Relaxed structures from a DFT study of P on Si's site next to a vacancy of O in SiO2 (P3221)

They can include metastable forms, forms that only their symmetry keeps from distorting, and reference structures, such as a clean host or a free molecule. Many lattices were held, and may come from another functional. Learned potentials proposed many of the starting structures, and made any amorphous part.

A supercell with the defect (47 O, 1 P and 23 Si atoms, charge +1), relaxed in r2SCAN:
71
Lattice="0 -8.5203 -5.416 0 8.5203 -5.416 9.8384 0 -5.416" pbc="T T T"
O 8.075 0.691 -13.825
O 6.141 -1.023 -13.419
O 8.732 3.213 -13.376
Si 7.126 0.047 -12.694
Si 9.79 4.221 -12.698
Si 9.74 -4.335 -12.569
O 8.788 -3.175 -11.979
O 6.25 1.2 -11.98
O 8.985 5.342 -11.867
O 8.036 -0.686 -11.582
O 3.286 -0.615 -11.52
O 5.697 3.7 -11.333
Si 8.615 -2.012 -10.878
Si 3.722 -2.014 -10.845
Si 6.244 2.276 -10.769
Si 8.672 6.518 -10.807
O 7.72 -5.967 -10.276
O 5.166 -1.809 -10.161
O 7.721 2.53 -10.18
O 2.778 2.251 -10.078
O 7.438 6.062 -9.858
O 2.668 -2.472 -9.716
O 7.646 -2.511 -9.689
O 0.286 1.697 -9.648
O 5.292 1.723 -9.583
Si 8.658 -6.481 -9.069
Si 6.041 6.362 -9.138
Si 6.207 -2.265 -9.019
Si 8.715 1.994 -9.021
Si 1.278 -2.3 -8.934
Si 3.832 1.868 -8.92
O 5.451 4.999 -8.531
O 8.152 0.596 -8.446
O 0.835 -3.724 -8.33
O 5.735 -3.647 -8.322
O 3.481 0.458 -8.157
O 6.28 -1.149 -7.851
O 8.798 3.046 -7.797
O 3.816 3.051 -7.821
O 3.885 -5.406 -7.728
O 1.516 -1.272 -7.689
Si 4.717 4.273 -7.273
Si 7.254 -0.006 -7.249
Si 4.836 -4.26 -7.147
Si 2.556 -0.239 -7.041
O 1.393 -7.39 -6.598
O 3.849 -3.05 -6.58
O 6.308 1.113 -6.566
O 3.768 5.362 -6.565
O 0.927 3.369 -6.322
O 5.792 3.69 -6.215
O 8.25 -0.643 -6.146
O 1.799 0.826 -6.139
O 0.859 -4.917 -5.978
P 3.646 -1.844 -5.62
Si 6.258 2.322 -5.488
Si 1.328 -6.344 -5.367
Si 1.433 2.201 -5.349
O 4.995 -1.554 -4.902
O 0.209 -1.67 -4.792
O 2.781 2.713 -4.637
O 2.682 -2.347 -4.506
O 0.139 6.815 -4.489
O 0.334 1.783 -4.252
O 5.241 1.903 -4.292
Si 1.242 -2.184 -3.684
Si 3.815 2.096 -3.566
O 0.85 -3.599 -3.034
O 3.291 0.668 -3.015
O 1.445 -1.108 -2.52
Si 2.364 0.032 -1.845

A supercell with the defect (47 O, 1 P and 23 Si atoms, charge +1), relaxed in HSE06:
71
Lattice="0 -8.5203 -5.416 0 8.5203 -5.416 9.8384 0 -5.416" pbc="T T T"
O 8.083 0.706 -13.811
O 6.153 -1.01 -13.434
O 8.74 3.225 -13.384
Si 7.136 0.046 -12.695
Si 9.801 4.218 -12.697
Si 9.759 -4.337 -12.566
O 8.81 -3.186 -11.965
O 6.264 1.189 -11.966
O 9.006 5.324 -11.843
O 8.041 -0.705 -11.598
O 3.308 -0.629 -11.544
O 5.687 3.683 -11.333
Si 8.613 -2.02 -10.879
Si 3.716 -2.021 -10.848
Si 6.238 2.267 -10.764
Si 8.664 6.507 -10.806
O 7.705 -5.964 -10.262
O 7.703 2.539 -10.162
O 5.142 -1.819 -10.137
O 2.766 2.236 -10.061
O 7.408 6.063 -9.887
O 2.634 -2.458 -9.744
O 7.628 -2.514 -9.708
O 0.272 1.697 -9.658
O 5.28 1.713 -9.591
Si 8.655 -6.472 -9.067
Si 6.03 6.374 -9.143
Si 6.205 -2.263 -9.016
Si 8.712 2.003 -9.022
Si 1.267 -2.291 -8.932
Si 3.83 1.866 -8.915
O 5.444 5.018 -8.524
O 8.161 0.61 -8.438
O 0.852 -3.713 -8.315
O 5.753 -3.638 -8.3
O 3.492 0.468 -8.135
O 6.292 -1.138 -7.864
O 3.825 3.059 -7.833
O 8.82 3.055 -7.806
O 3.893 -5.389 -7.745
O 1.525 -1.259 -7.699
Si 7.267 -0.008 -7.251
Si 4.725 4.271 -7.277
Si 4.843 -4.258 -7.144
Si 2.561 -0.24 -7.037
O 1.405 -7.409 -6.583
O 3.863 -3.048 -6.575
O 6.326 1.1 -6.553
O 3.779 5.342 -6.548
O 0.939 3.346 -6.348
O 8.263 -0.664 -6.165
O 5.807 3.676 -6.24
O 1.812 0.813 -6.122
O 0.875 -4.934 -5.986
P 3.636 -1.848 -5.622
Si 6.257 2.318 -5.493
Si 1.328 -6.357 -5.363
Si 1.429 2.193 -5.355
O 4.967 -1.542 -4.886
O 0.191 -1.666 -4.774
O 2.761 2.716 -4.629
O 2.659 -2.354 -4.528
O 0.102 6.811 -4.458
O 0.315 1.786 -4.277
O 5.221 1.913 -4.316
Si 1.238 -2.179 -3.685
Si 3.809 2.108 -3.573
O 0.853 -3.586 -3.023
O 3.295 0.686 -3.008
O 1.463 -1.1 -2.534
Si 2.379 0.031 -1.848

A supercell with the defect (47 O, 1 P and 23 Si atoms, charge +1), relaxed in PBEsol:
71
Lattice="0 -8.5203 -5.416 0 8.5203 -5.416 9.8384 0 -5.416" pbc="T T T"
O 8.07 0.66 -13.85
O 6.114 -1.035 -13.397
O 8.712 3.189 -13.356
Si 7.114 0.048 -12.695
Si 9.776 4.218 -12.7
Si 9.729 -4.332 -12.569
O 8.77 -3.155 -12.002
O 6.236 1.223 -12.001
O 8.959 5.354 -11.89
O 8.028 -0.66 -11.56
O 3.28 -0.59 -11.499
O 5.712 3.731 -11.32
Si 8.619 -2 -10.878
Si 3.727 -2.004 -10.845
Si 6.254 2.29 -10.771
Si 8.672 6.526 -10.808
O 7.74 -5.962 -10.297
O 5.195 -1.798 -10.192
O 7.746 2.542 -10.197
O 2.796 2.267 -10.094
O 7.455 6.053 -9.833
O 2.7 -2.478 -9.686
O 7.671 -2.521 -9.669
O 0.305 1.684 -9.632
O 5.313 1.725 -9.572
Si 8.66 -6.495 -9.073
Si 6.04 6.356 -9.135
Si 6.212 -2.272 -9.025
Si 8.718 1.988 -9.017
Si 1.284 -2.307 -8.934
Si 3.838 1.865 -8.921
O 8.145 0.576 -8.465
O 5.439 4.979 -8.548
O 5.723 -3.67 -8.352
O 0.828 -3.745 -8.349
O 3.483 0.437 -8.178
O 6.26 -1.164 -7.837
O 3.8 3.035 -7.797
O 8.776 3.035 -7.776
O 3.878 -5.434 -7.695
O 1.494 -1.28 -7.671
Si 7.24 -0.005 -7.251
Si 4.704 4.273 -7.27
Si 4.834 -4.263 -7.148
Si 2.553 -0.242 -7.043
O 1.377 -7.369 -6.618
O 3.836 -3.046 -6.598
O 6.282 1.128 -6.588
O 3.741 5.375 -6.581
O 0.928 3.39 -6.306
O 5.788 3.716 -6.195
O 8.239 -0.619 -6.128
O 1.803 0.835 -6.138
O 0.852 -4.892 -5.96
P 3.647 -1.839 -5.621
Si 6.259 2.329 -5.489
Si 1.331 -6.333 -5.367
Si 1.442 2.213 -5.338
O 5.013 -1.541 -4.917
O 0.23 -1.652 -4.813
O 2.803 2.738 -4.639
O 2.7 -2.355 -4.485
O 0.164 6.825 -4.514
O 5.262 1.891 -4.274
O 0.355 1.777 -4.225
Si 1.242 -2.191 -3.684
Si 3.822 2.087 -3.56
O 0.839 -3.621 -3.055
O 3.283 0.644 -3.038
O 1.424 -1.125 -2.495
Si 2.354 0.034 -1.845

A supercell with the defect (47 O, 1 P and 23 Si atoms, charge +1), relaxed in RPBE:
71
Lattice="0 -8.5203 -5.416 0 8.5203 -5.416 9.8384 0 -5.416" pbc="T T T"
O 8.091 0.621 -13.851
O 6.109 -1.052 -13.369
O 8.697 3.162 -13.329
Si 7.117 0.044 -12.684
Si 9.753 4.222 -12.696
Si 9.713 -4.323 -12.581
O 8.757 -3.127 -12.029
O 6.227 1.236 -12.02
O 8.907 5.379 -11.935
O 3.273 -0.57 -11.47
O 8.03 -0.633 -11.52
O 5.707 3.749 -11.322
Si 8.628 -1.993 -10.871
Si 3.744 -1.995 -10.842
Si 6.256 2.301 -10.781
Si 8.679 6.541 -10.819
O 7.753 -5.977 -10.295
O 5.227 -1.782 -10.21
O 7.759 2.556 -10.22
O 2.812 2.301 -10.115
O 7.489 6.057 -9.807
O 2.741 -2.5 -9.665
O 7.696 -2.546 -9.655
O 0.332 1.683 -9.605
O 5.324 1.724 -9.57
Si 8.67 -6.516 -9.062
Si 6.056 6.349 -9.126
Si 1.298 -2.319 -8.952
Si 6.224 -2.284 -9.026
Si 8.712 1.991 -9.021
Si 3.839 1.873 -8.928
O 5.464 4.956 -8.552
O 8.136 0.57 -8.478
O 0.822 -3.759 -8.375
O 5.71 -3.69 -8.374
O 3.476 0.432 -8.195
O 6.264 -1.185 -7.821
O 3.792 3.036 -7.788
O 8.744 3.043 -7.776
O 3.85 -5.442 -7.687
O 1.47 -1.282 -7.683
Si 4.708 4.275 -7.264
Si 4.816 -4.263 -7.155
Si 7.233 -0.001 -7.25
Si 2.526 -0.23 -7.059
O 1.355 -7.364 -6.619
O 3.814 -3.034 -6.612
O 6.26 1.134 -6.597
O 3.741 5.397 -6.601
O 0.907 3.445 -6.256
O 1.746 0.86 -6.188
O 5.784 3.728 -6.166
O 8.242 -0.583 -6.109
O 0.837 -4.875 -5.959
P 3.646 -1.829 -5.613
Si 6.26 2.325 -5.477
Si 1.331 -6.318 -5.367
Si 1.431 2.226 -5.337
O 5.034 -1.535 -4.924
O 0.251 -1.65 -4.815
O 2.82 2.721 -4.661
O 0.211 6.82 -4.571
O 2.724 -2.366 -4.452
O 0.365 1.77 -4.203
O 5.275 1.868 -4.25
Si 1.246 -2.205 -3.67
Si 3.819 2.07 -3.556
O 0.833 -3.649 -3.066
O 3.27 0.62 -3.041
O 1.403 -1.148 -2.46
Si 2.338 0.027 -1.831
